Relaxed structures from a DFT study of P substituting for Si at the coincidence interface of Si-terminated CoSi2(111) with Ru(0001)

They can include metastable forms and reference structures, such as a clean host or a free molecule. Learned potentials proposed many of the starting structures, and made any amorphous part.

A periodic cell (Co35PRu52Si69), relaxed in r2SCAN with the first 34 atoms held:
157
Lattice="9.3964 3.255 0 -7.5171 6.51 0 5.6379 -1.085 23.7908" pbc="T T T"
Ru 3.912 2.855 18.976
Ru 2.38 4.944 18.976
Ru 4.955 5.226 18.976
Ru 8.289 0.727 19.127
Ru 1.214 2.445 19.085
Ru 6.659 3.095 19.085
Ru 12.126 3.571 19.127
Ru 7.745 5.472 19.127
Ru 3.374 7.486 19.085
Ru 5.478 0.576 19.239
Ru -0.377 4.727 19.239
Ru 6.146 7.722 19.239
Ru 9.387 3.257 19.702
Si 7.393 1.989 21.032
Si 11.482 2.164 21.032
Si -1.889 5.427 21.043
Si 9.285 5.617 21.032
Si 3.792 1.95 21.06
Si 1.656 5.5 21.06
Si 5.798 5.575 21.06
Co 3.749 4.342 21.362
Co 9.461 1.158 21.522
Co 7.531 4.242 21.522
Co 11.167 4.371 21.522
Co 5.596 1.034 21.928
Co -0.04 4.396 21.928
Co 5.69 7.596 21.928
Si 1.897 3.27 22.482
Si 5.603 3.274 22.482
Si 9.387 3.257 22.494
Si 3.747 6.482 22.482
Si 7.528 0.05 22.628
Si 13.093 3.25 22.628
Si 7.539 6.47 22.628
Si -1.89 5.428 0.127
Si 3.77 2.186 0.173
Si 1.87 5.404 0.174
Si 5.607 5.44 0.174
Si -0.013 2.174 0.365
Si -5.646 5.432 0.366
Si -0.009 8.681 0.365
Co -3.724 4.331 0.976
Co 3.748 4.342 0.965
Co -0.024 4.388 0.977
Co -1.921 7.564 0.977
Co 1.91 1.115 1.079
Co 7.463 4.364 1.079
Co 1.872 7.549 1.078
Si 5.595 3.233 1.79
Si -1.876 3.281 1.82
Si 1.864 3.296 1.79
Si 9.386 3.256 1.817
Si -3.755 6.486 1.818
Si -0.038 6.512 1.82
Si 3.784 6.494 1.789
Si -3.764 4.343 3.311
Si -0.011 4.348 3.311
Si 3.749 4.343 3.294
Si -1.892 7.596 3.312
Si 1.879 1.092 3.364
Si 7.501 4.352 3.365
Si 1.867 7.59 3.364
Co -1.894 3.271 4.117
Co 1.877 3.27 4.083
Co 5.613 3.259 4.085
Co 9.386 3.258 4.097
Co -3.756 6.511 4.115
Co -0.019 6.503 4.117
Co 3.755 6.498 4.083
Si -0.006 2.18 4.831
Si 7.497 2.171 4.83
Si 3.752 8.672 4.83
Si 3.747 2.175 4.89
Si -1.891 5.428 4.904
Si 1.873 5.426 4.89
Si 5.624 5.424 4.89
Si -1.923 3.274 6.405
Si 1.895 3.271 6.382
Si 5.605 3.277 6.383
Si 9.387 3.259 6.376
Si -3.738 6.537 6.404
Si -0.004 6.477 6.405
Si 3.746 6.486 6.382
Co 7.461 2.141 7.114
Co -0.015 2.228 7.114
Co 3.799 8.659 7.113
Co 3.764 2.204 7.23
Co -1.89 5.429 7.236
Co 1.889 5.399 7.229
Co 5.593 5.427 7.23
Si 1.859 1.088 7.834
Si 7.51 4.332 7.833
Si 1.875 7.605 7.834
Si 5.583 1.07 8.013
Si -0.003 4.389 8.011
Si 5.664 7.568 8.012
Si 3.748 4.342 8.08
Si 7.418 2.086 9.341
Si -0.042 2.294 9.341
Si 3.867 8.65 9.34
Si 3.708 2.184 9.516
Si -1.89 5.428 9.505
Si 5.639 5.388 9.515
Si 1.899 5.458 9.514
Co 1.706 1.029 10.067
Co 7.638 4.233 10.067
Co 1.898 7.768 10.067
Co 5.526 1.021 10.467
Co -0.017 4.463 10.466
Co 5.734 7.543 10.466
Co 3.748 4.344 10.612
Si 1.695 3.08 10.941
Si 5.865 3.196 10.94
Si 3.681 6.75 10.94
Si 3.505 0.012 10.971
Si 7.619 6.299 10.971
Si 0.12 6.716 10.971
P 9.384 3.256 11.113
Ru -1.89 5.429 12.278
Ru 1.364 0.972 12.748
Ru 7.855 3.964 12.746
Ru 2.022 8.089 12.747
Ru 4.124 1.197 12.913
Ru 6.715 1.438 12.87
Ru -0.251 3.225 12.872
Ru 0.835 5.586 12.914
Ru 6.283 6.242 12.915
Ru 4.778 8.362 12.87
Ru 2.543 3.458 13.018
Ru 5.115 3.742 13.017
Ru 3.584 5.827 13.017
Ru 2.741 0.243 14.916
Ru 1.12 2.446 14.94
Ru 6.705 3.01 14.938
Ru 9.385 3.256 14.895
Ru 7.802 5.517 14.917
Ru 0.704 7.263 14.917
Ru 3.423 7.567 14.938
Ru 5.507 0.451 14.96
Ru 3.92 2.701 15.027
Ru -0.499 4.764 14.963
Ru 2.244 5.013 15.028
Ru 5.082 5.309 15.028
Ru 6.238 7.811 14.96
Ru 9.507 1.718 17.045
Ru 2.413 3.374 16.966
Ru 5.254 3.67 16.966
Ru 7.991 3.922 17.043
Ru 10.657 4.131 17.045
Ru 3.576 5.985 16.967
Ru 4.071 1.117 17.055
Ru 6.792 1.423 17.083
Ru -0.303 3.166 17.083
Ru -1.889 5.428 17.127
Ru 0.794 5.676 17.055
Ru 6.378 6.234 17.054
Ru 4.754 8.44 17.083

A periodic cell (Co35PRu52Si69), relaxed in r2SCAN with the first 34 atoms held:
157
Lattice="9.3964 3.255 0 -7.5171 6.51 0 5.6379 -1.085 23.7908" pbc="T T T"
Ru 3.912 2.855 18.976
Ru 2.38 4.944 18.976
Ru 4.955 5.226 18.976
Ru 8.289 0.727 19.127
Ru 1.214 2.445 19.085
Ru 6.659 3.095 19.085
Ru 12.126 3.571 19.127
Ru 7.745 5.472 19.127
Ru 3.374 7.486 19.085
Ru 5.478 0.576 19.239
Ru -0.377 4.727 19.239
Ru 6.146 7.722 19.239
Ru 9.387 3.257 19.702
Si 7.393 1.989 21.032
Si 11.482 2.164 21.032
Si -1.889 5.427 21.043
Si 9.285 5.617 21.032
Si 3.792 1.95 21.06
Si 1.656 5.5 21.06
Si 5.798 5.575 21.06
Co 3.749 4.342 21.362
Co 9.461 1.158 21.522
Co 7.531 4.242 21.522
Co 11.167 4.371 21.522
Co 5.596 1.034 21.928
Co -0.04 4.396 21.928
Co 5.69 7.596 21.928
Si 1.897 3.27 22.482
Si 5.603 3.274 22.482
Si 9.387 3.257 22.494
Si 3.747 6.482 22.482
Si 7.528 0.05 22.628
Si 13.093 3.25 22.628
Si 7.539 6.47 22.628
Si -1.886 5.431 0.129
Si 3.774 2.188 0.174
Si 1.874 5.407 0.175
Si 5.611 5.443 0.175
Si -0.007 2.177 0.367
Si -5.641 5.434 0.367
Si -0.003 8.685 0.367
Co -3.718 4.334 0.979
Co 3.753 4.346 0.965
Co -0.019 4.391 0.978
Co -1.917 7.567 0.978
Co 1.916 1.116 1.081
Co 7.47 4.368 1.081
Co 1.877 7.553 1.08
Si 5.602 3.237 1.789
Si -1.869 3.285 1.825
Si 1.87 3.299 1.789
Si 9.392 3.26 1.821
Si -3.748 6.489 1.824
Si -0.033 6.516 1.822
Si 3.79 6.5 1.791
Si -3.753 4.349 3.317
Si 0.001 4.355 3.315
Si 3.761 4.352 3.295
Si -1.882 7.604 3.315
Si 1.893 1.095 3.368
Si 7.516 4.361 3.367
Si 1.876 7.6 3.367
Co -1.879 3.279 4.123
Co 1.892 3.274 4.082
Co 5.628 3.271 4.083
Co 9.399 3.266 4.105
Co -3.742 6.514 4.123
Co -0.009 6.512 4.118
Co 3.763 6.51 4.085
Si 0.008 2.189 4.843
Si 7.509 2.179 4.838
Si 3.766 8.682 4.847
Si 3.765 2.181 4.887
Si -1.876 5.434 4.915
Si 1.882 5.431 4.884
Si 5.636 5.438 4.889
Si -1.907 3.282 6.417
Si 1.915 3.269 6.378
Si 5.63 3.296 6.379
Si 9.404 3.274 6.389
Si -3.715 6.543 6.418
Si 0.01 6.489 6.411
Si 3.754 6.514 6.383
Co 0.01 2.23 7.132
Co 7.482 2.162 7.124
Co 3.807 8.688 7.138
Co 3.799 2.213 7.221
Co -1.865 5.432 7.249
Co 1.9 5.401 7.214
Co 5.598 5.45 7.225
Si 7.52 4.351 7.843
Si 1.888 7.616 7.836
Si 1.888 1.111 7.863
Si 5.633 1.079 8.022
Si 0.016 4.372 8.025
Si 5.659 7.601 8.03
Si 3.763 4.353 8.063
Si 7.507 2.146 9.368
Si -0.041 2.209 9.363
Si 3.804 8.74 9.382
Si 3.807 2.207 9.49
Si -1.854 5.426 9.515
Si 5.609 5.429 9.51
Si 1.92 5.457 9.483
Co 1.844 1.178 10.119
Co 7.543 4.312 10.079
Co 1.918 7.674 10.064
Co 5.586 1.023 10.462
Co 0.04 4.415 10.478
Co 5.726 7.585 10.457
Co 3.742 4.34 10.61
P 1.75 3.162 10.913
Si 5.853 3.194 10.94
Si 9.401 3.275 10.941
Si 3.714 6.743 10.934
Si 3.566 0.014 10.957
Si 7.614 6.359 10.957
Si 0.136 6.699 10.97
Ru -1.888 5.433 12.274
Ru 1.332 0.948 12.784
Ru 7.869 3.95 12.76
Ru 2.011 8.112 12.753
Ru 4.118 1.191 12.909
Ru 6.725 1.446 12.869
Ru -0.258 3.206 12.88
Ru 0.829 5.588 12.924
Ru 6.281 6.238 12.903
Ru 4.764 8.369 12.865
Ru 2.514 3.449 12.982
Ru 5.108 3.741 13.016
Ru 3.58 5.829 13.015
Ru 2.74 0.24 14.919
Ru 1.119 2.447 14.946
Ru 6.695 3.007 14.939
Ru 9.379 3.252 14.873
Ru 7.796 5.517 14.912
Ru 0.701 7.261 14.918
Ru 3.421 7.564 14.935
Ru 5.505 0.45 14.954
Ru 3.909 2.703 15.021
Ru -0.501 4.758 14.968
Ru 2.245 5.003 15.026
Ru 5.079 5.31 15.026
Ru 6.235 7.808 14.95
Ru 9.505 1.717 17.04
Ru 2.413 3.372 16.967
Ru 5.248 3.67 16.964
Ru 7.987 3.92 17.037
Ru 10.652 4.128 17.045
Ru 3.574 5.983 16.965
Ru 4.07 1.118 17.055
Ru 6.791 1.422 17.078
Ru -0.306 3.163 17.08
Ru -1.893 5.427 17.125
Ru 0.794 5.673 17.054
Ru 6.376 6.235 17.052
Ru 4.752 8.438 17.078

A periodic cell (Co35PRu52Si69), relaxed in r2SCAN with the first 34 atoms held:
157
Lattice="9.3964 3.255 0 -7.5171 6.51 0 5.6379 -1.085 23.7908" pbc="T T T"
Ru 3.912 2.855 18.976
Ru 2.38 4.944 18.976
Ru 4.955 5.226 18.976
Ru 8.289 0.727 19.127
Ru 1.214 2.445 19.085
Ru 6.659 3.095 19.085
Ru 12.126 3.571 19.127
Ru 7.745 5.472 19.127
Ru 3.374 7.486 19.085
Ru 5.478 0.576 19.239
Ru -0.377 4.727 19.239
Ru 6.146 7.722 19.239
Ru 9.387 3.257 19.702
Si 7.393 1.989 21.032
Si 11.482 2.164 21.032
Si -1.889 5.427 21.043
Si 9.285 5.617 21.032
Si 3.792 1.95 21.06
Si 1.656 5.5 21.06
Si 5.798 5.575 21.06
Co 3.749 4.342 21.362
Co 9.461 1.158 21.522
Co 7.531 4.242 21.522
Co 11.167 4.371 21.522
Co 5.596 1.034 21.928
Co -0.04 4.396 21.928
Co 5.69 7.596 21.928
Si 1.897 3.27 22.482
Si 5.603 3.274 22.482
Si 9.387 3.257 22.494
Si 3.747 6.482 22.482
Si 7.528 0.05 22.628
Si 13.093 3.25 22.628
Si 7.539 6.47 22.628
Si -1.89 5.427 0.128
Si 3.769 2.184 0.174
Si 1.87 5.403 0.175
Si 5.606 5.438 0.175
Si -0.013 2.172 0.366
Si -5.648 5.43 0.367
Si -0.008 8.679 0.366
Co -3.726 4.328 0.977
Co 3.748 4.339 0.966
Co -0.024 4.386 0.977
Co -1.922 7.562 0.978
Co 1.909 1.111 1.08
Co 7.464 4.362 1.08
Co 1.871 7.548 1.08
Si 5.596 3.23 1.791
Si -1.876 3.278 1.818
Si 1.862 3.293 1.79
Si 9.385 3.254 1.822
Si -3.756 6.482 1.818
Si -0.04 6.51 1.821
Si 3.782 6.492 1.793
Si -3.769 4.337 3.315
Si -0.012 4.344 3.313
Si 3.748 4.339 3.296
Si -1.894 7.593 3.315
Si 1.875 1.086 3.366
Si 7.503 4.345 3.367
Si 1.865 7.587 3.367
Co -1.895 3.265 4.112
Co 1.877 3.263 4.084
Co 5.614 3.256 4.085
Co 9.387 3.252 4.107
Co -3.762 6.505 4.113
Co -0.02 6.501 4.117
Co 3.747 6.493 4.088
Si -0.009 2.175 4.837
Si 7.496 2.166 4.845
Si 3.752 8.666 4.846
Si 3.749 2.169 4.887
Si -1.893 5.422 4.897
Si 1.864 5.417 4.894
Si 5.622 5.422 4.888
Si 9.392 3.248 6.39
Si -1.927 3.268 6.405
Si 1.891 3.251 6.379
Si 5.615 3.273 6.383
Si -3.742 6.533 6.405
Si -0.007 6.476 6.41
Si 3.727 6.478 6.385
Co 7.473 2.145 7.135
Co -0.018 2.211 7.122
Co 3.798 8.647 7.138
Co 3.774 2.198 7.223
Co -1.894 5.429 7.217
Co 1.868 5.374 7.236
Co 5.582 5.428 7.224
Si 1.865 1.081 7.844
Si 7.505 4.332 7.851
Si 1.872 7.589 7.851
Si 5.611 1.081 8.018
Si -0.028 4.351 8.023
Si 5.659 7.573 8.03
Si 3.736 4.332 8.065
Si -0.026 2.178 9.349
Si 7.51 2.132 9.38
Si 3.797 8.682 9.375
Si 3.75 2.195 9.512
Si 1.87 5.385 9.525
Si 5.579 5.39 9.493
Si -1.893 5.454 9.46
Co 1.817 1.079 10.083
Co 7.532 4.315 10.098
Co 1.914 7.616 10.087
Co 5.563 1.012 10.462
Co -0.115 4.389 10.475
Co 5.814 7.527 10.497
Co 3.737 4.336 10.628
Si 1.684 3.11 10.941
Si 5.83 3.175 10.937
Si 9.386 3.236 10.944
Si 3.751 6.722 10.929
Si 3.553 -0.015 10.963
P 7.612 6.261 11.006
Si 0.091 6.667 10.955
Ru -1.889 5.48 12.37
Ru 1.35 0.954 12.761
Ru 7.885 3.951 12.766
Ru 2.025 8.117 12.773
Ru 4.119 1.211 12.904
Ru 6.732 1.453 12.867
Ru -0.263 3.215 12.852
Ru 0.845 5.596 12.91
Ru 6.305 6.254 12.902
Ru 4.768 8.37 12.872
Ru 2.542 3.467 13.017
Ru 5.115 3.743 13.019
Ru 3.59 5.835 13.018
Ru 2.745 0.247 14.914
Ru 5.508 0.458 14.942
Ru 1.117 2.452 14.934
Ru 6.703 3.011 14.941
Ru 9.389 3.258 14.875
Ru 7.802 5.52 14.927
Ru 0.706 7.262 14.917
Ru 3.428 7.568 14.944
Ru 3.92 2.702 15.028
Ru -0.493 4.764 14.953
Ru 2.244 5.015 15.03
Ru 5.086 5.315 15.025
Ru 6.238 7.811 14.962
Ru 9.507 1.721 17.042
Ru 2.413 3.374 16.965
Ru 5.254 3.673 16.967
Ru 7.993 3.922 17.041
Ru 10.659 4.133 17.041
Ru 3.578 5.984 16.967
Ru 4.074 1.119 17.055
Ru 6.792 1.424 17.077
Ru -0.302 3.167 17.079
Ru -1.887 5.431 17.126
Ru 0.794 5.675 17.055
Ru 6.378 6.237 17.055
Ru 4.754 8.443 17.08

A periodic cell (Co35PRu52Si69), relaxed in r2SCAN with the first 34 atoms held:
157
Lattice="9.3964 3.255 0 -7.5171 6.51 0 5.6379 -1.085 23.7908" pbc="T T T"
Ru 3.912 2.855 18.976
Ru 2.38 4.944 18.976
Ru 4.955 5.226 18.976
Ru 8.289 0.727 19.127
Ru 1.214 2.445 19.085
Ru 6.659 3.095 19.085
Ru 12.126 3.571 19.127
Ru 7.745 5.472 19.127
Ru 3.374 7.486 19.085
Ru 5.478 0.576 19.239
Ru -0.377 4.727 19.239
Ru 6.146 7.722 19.239
Ru 9.387 3.257 19.702
Si 7.393 1.989 21.032
Si 11.482 2.164 21.032
Si -1.889 5.427 21.043
Si 9.285 5.617 21.032
Si 3.792 1.95 21.06
Si 1.656 5.5 21.06
Si 5.798 5.575 21.06
Co 3.749 4.342 21.362
Co 9.461 1.158 21.522
Co 7.531 4.242 21.522
Co 11.167 4.371 21.522
Co 5.596 1.034 21.928
Co -0.04 4.396 21.928
Co 5.69 7.596 21.928
Si 1.897 3.27 22.482
Si 5.603 3.274 22.482
Si 9.387 3.257 22.494
Si 3.747 6.482 22.482
Si 7.528 0.05 22.628
Si 13.093 3.25 22.628
Si 7.539 6.47 22.628
Si -1.891 5.426 0.128
Si 3.768 2.184 0.173
Si 1.868 5.402 0.175
Si 5.605 5.438 0.174
Si -0.014 2.171 0.367
Si -5.648 5.429 0.367
Si -0.01 8.679 0.366
Co -3.726 4.327 0.977
Co 3.745 4.339 0.965
Co -0.026 4.385 0.978
Co -1.924 7.562 0.977
Co 1.908 1.11 1.081
Co 7.462 4.362 1.081
Co 1.869 7.548 1.08
Si 5.593 3.231 1.789
Si -1.878 3.278 1.825
Si 1.86 3.292 1.791
Si 9.383 3.255 1.823
Si -3.757 6.481 1.819
Si -0.042 6.509 1.82
Si 3.781 6.491 1.788
Si -3.768 4.335 3.313
Si -0.015 4.342 3.314
Si 3.742 4.336 3.293
Si -1.897 7.592 3.311
Si 1.874 1.084 3.367
Si 7.499 4.351 3.367
Si 1.86 7.59 3.365
Co -1.895 3.267 4.124
Co 1.87 3.259 4.086
Co 5.61 3.258 4.082
Co 9.381 3.259 4.11
Co -3.76 6.502 4.116
Co -0.024 6.499 4.116
Co 3.745 6.492 4.08
Si 7.49 2.166 4.832
Si 3.748 8.665 4.831
Si -0.013 2.178 4.86
Si 3.745 2.167 4.882
Si -1.894 5.423 4.908
Si 1.863 5.416 4.887
Si 5.618 5.424 4.886
Si -1.929 3.274 6.413
Si 1.885 3.252 6.378
Si 5.6 3.276 6.377
Si 9.378 3.251 6.387
Si -3.741 6.524 6.407
Si -0.008 6.469 6.407
Si 3.729 6.477 6.377
Co 7.454 2.134 7.116
Co 3.783 8.644 7.115
Co -0.022 2.223 7.168
Co 3.768 2.197 7.219
Co -1.895 5.426 7.244
Co 1.88 5.371 7.225
Co 5.58 5.435 7.225
Si 1.876 1.062 7.801
Si 7.482 4.315 7.806
Si 1.863 7.584 7.837
Si 5.592 1.075 8.029
Si -0.018 4.388 8.014
Si 5.639 7.584 8.026
Si 3.75 4.334 8.073
Si 7.482 2.119 9.359
P -0.06 2.259 9.351
Si 3.774 8.682 9.358
Si 3.72 2.201 9.509
Si -1.907 5.442 9.508
Si 1.895 5.392 9.513
Si 5.609 5.421 9.513
Co 1.715 1.104 10.016
Co 7.596 4.31 10.027
Co 1.881 7.624 10.071
Co -0.045 4.402 10.441
Co 5.524 1.04 10.468
Co 5.708 7.587 10.467
Co 3.759 4.334 10.625
Si 5.885 3.213 10.938
Si 0.065 6.671 10.947
Si 3.698 6.728 10.935
Si 3.465 0.05 10.969
Si 1.695 3.098 10.958
Si 9.377 3.207 10.992
Si 7.586 6.318 10.99
Ru -1.89 5.432 12.273
Ru 1.362 0.972 12.736
Ru 7.866 3.972 12.742
Ru 2.026 8.093 12.771
Ru 4.13 1.204 12.915
Ru 6.728 1.444 12.863
Ru -0.247 3.215 12.866
Ru 0.838 5.595 12.901
Ru 6.273 6.25 12.925
Ru 4.766 8.373 12.869
Ru 2.552 3.46 13.025
Ru 5.122 3.744 13.018
Ru 3.588 5.832 13.021
Ru 2.744 0.247 14.916
Ru 1.121 2.448 14.938
Ru 6.708 3.012 14.937
Ru 9.388 3.261 14.867
Ru 7.802 5.522 14.918
Ru 0.703 7.261 14.916
Ru 3.43 7.569 14.944
Ru 5.513 0.454 14.958
Ru 3.925 2.701 15.03
Ru -0.495 4.766 14.952
Ru 2.241 5.017 15.029
Ru 5.081 5.307 15.034
Ru 6.236 7.817 14.963
Ru 9.507 1.722 17.041
Ru 2.414 3.376 16.965
Ru 5.257 3.67 16.967
Ru 7.993 3.923 17.038
Ru 10.658 4.132 17.039
Ru 3.575 5.984 16.968
Ru 4.073 1.118 17.056
Ru 6.794 1.425 17.079
Ru -0.302 3.167 17.079
Ru -1.887 5.429 17.127
Ru 0.792 5.675 17.055
Ru 6.378 6.238 17.055
Ru 4.754 8.443 17.081

A periodic cell (Co35PRu52Si69), relaxed in r2SCAN with the first 34 atoms held:
157
Lattice="9.3964 3.255 0 -7.5171 6.51 0 5.6379 -1.085 23.7908" pbc="T T T"
Ru 3.912 2.855 18.976
Ru 2.38 4.944 18.976
Ru 4.955 5.226 18.976
Ru 8.289 0.727 19.127
Ru 1.214 2.445 19.085
Ru 6.659 3.095 19.085
Ru 12.126 3.571 19.127
Ru 7.745 5.472 19.127
Ru 3.374 7.486 19.085
Ru 5.478 0.576 19.239
Ru -0.377 4.727 19.239
Ru 6.146 7.722 19.239
Ru 9.387 3.257 19.702
Si 7.393 1.989 21.032
Si 11.482 2.164 21.032
Si -1.889 5.427 21.043
Si 9.285 5.617 21.032
Si 3.792 1.95 21.06
Si 1.656 5.5 21.06
Si 5.798 5.575 21.06
Co 3.749 4.342 21.362
Co 9.461 1.158 21.522
Co 7.531 4.242 21.522
Co 11.167 4.371 21.522
Co 5.596 1.034 21.928
Co -0.04 4.396 21.928
Co 5.69 7.596 21.928
Si 1.897 3.27 22.482
Si 5.603 3.274 22.482
Si 9.387 3.257 22.494
Si 3.747 6.482 22.482
Si 7.528 0.05 22.628
Si 13.093 3.25 22.628
Si 7.539 6.47 22.628
Si -1.889 5.427 0.129
Si 3.771 2.184 0.174
Si 1.87 5.402 0.175
Si 5.607 5.439 0.175
Si -0.012 2.171 0.367
Si -5.646 5.43 0.367
Si -0.01 8.68 0.366
Co -3.724 4.33 0.979
Co 3.748 4.34 0.966
Co -0.022 4.384 0.979
Co -1.922 7.562 0.98
Co 1.911 1.111 1.081
Co 7.462 4.363 1.08
Co 1.871 7.547 1.078
Si 5.595 3.231 1.795
Si -1.875 3.279 1.822
Si 1.865 3.292 1.795
Si 9.385 3.254 1.817
Si -3.755 6.484 1.828
Si -0.039 6.509 1.821
Si 3.784 6.493 1.79
Si -3.765 4.342 3.317
Si -0.006 4.34 3.315
Si 3.75 4.339 3.295
Si -1.894 7.591 3.316
Si 1.88 1.085 3.366
Si 7.498 4.346 3.366
Si 1.865 7.585 3.363
Co -1.893 3.267 4.118
Co 1.885 3.259 4.093
Co 5.61 3.253 4.093
Co 9.386 3.253 4.097
Co -3.758 6.509 4.132
Co -0.02 6.496 4.118
Co 3.752 6.494 4.083
Si -0.007 2.174 4.832
Si 7.497 2.163 4.83
Si 3.75 8.666 4.837
Si 3.752 2.169 4.916
Si -1.89 5.421 4.908
Si 1.871 5.418 4.888
Si 5.624 5.423 4.887
Si -1.924 3.271 6.412
Si 1.904 3.254 6.386
Si 5.612 3.273 6.388
Si 9.385 3.25 6.376
Si -3.738 6.534 6.423
Si -0.004 6.465 6.41
Si 3.738 6.485 6.38
Co 7.47 2.139 7.113
Co -0.009 2.218 7.115
Co 3.787 8.653 7.125
Co -1.894 5.422 7.237
Co 1.883 5.378 7.225
Co 5.587 5.427 7.222
Co 3.78 2.204 7.289
Si 1.842 1.068 7.816
Si 7.514 4.333 7.825
Si 1.872 7.59 7.839
Si 5.632 1.061 8.009
Si -0.016 4.364 8.025
Si 5.645 7.573 8.028
Si 3.75 4.361 8.066
Si 7.506 2.128 9.354
Si -0.013 2.213 9.359
Si 3.804 8.7 9.373
P 3.78 2.221 9.508
Si -1.901 5.438 9.502
Si 1.894 5.4 9.515
Si 5.621 5.396 9.511
Co 7.578 4.289 10.047
Co 1.888 1.133 10.051
Co 1.908 7.639 10.071
Co 5.525 1.058 10.444
Co -0.05 4.452 10.462
Co 5.724 7.549 10.466
Co 3.763 4.29 10.611
Si 9.433 3.268 10.92
Si 3.712 6.701 10.916
Si 3.547 -0.021 10.984
Si 1.662 3.13 10.967
Si 5.939 3.2 10.992
Si 7.613 6.309 10.963
Si 0.085 6.702 10.952
Ru -1.894 5.434 12.281
Ru 7.89 3.959 12.74
Ru 1.355 0.967 12.754
Ru 2.021 8.12 12.756
Ru 4.117 1.201 12.914
Ru 6.725 1.446 12.861
Ru -0.252 3.219 12.866
Ru 0.835 5.597 12.903
Ru 6.282 6.243 12.912
Ru 4.762 8.357 12.874
Ru 2.547 3.455 13.027
Ru 5.109 3.743 13.026
Ru 3.584 5.83 13.013
Ru 2.742 0.243 14.918
Ru 1.118 2.449 14.943
Ru 6.707 3.013 14.937
Ru 9.388 3.258 14.869
Ru 7.8 5.518 14.914
Ru 0.704 7.264 14.914
Ru 3.419 7.565 14.941
Ru 5.506 0.454 14.955
Ru 3.921 2.697 15.036
Ru -0.495 4.768 14.956
Ru 2.242 5.016 15.027
Ru 5.082 5.314 15.03
Ru 6.239 7.811 14.957
Ru 9.505 1.722 17.042
Ru 2.413 3.376 16.966
Ru 5.256 3.673 16.966
Ru 7.993 3.922 17.037
Ru 10.656 4.13 17.041
Ru 3.575 5.984 16.968
Ru 4.073 1.116 17.058
Ru 6.793 1.424 17.077
Ru -0.305 3.167 17.078
Ru -1.889 5.429 17.126
Ru 0.793 5.676 17.054
Ru 6.378 6.237 17.055
Ru 4.753 8.44 17.078
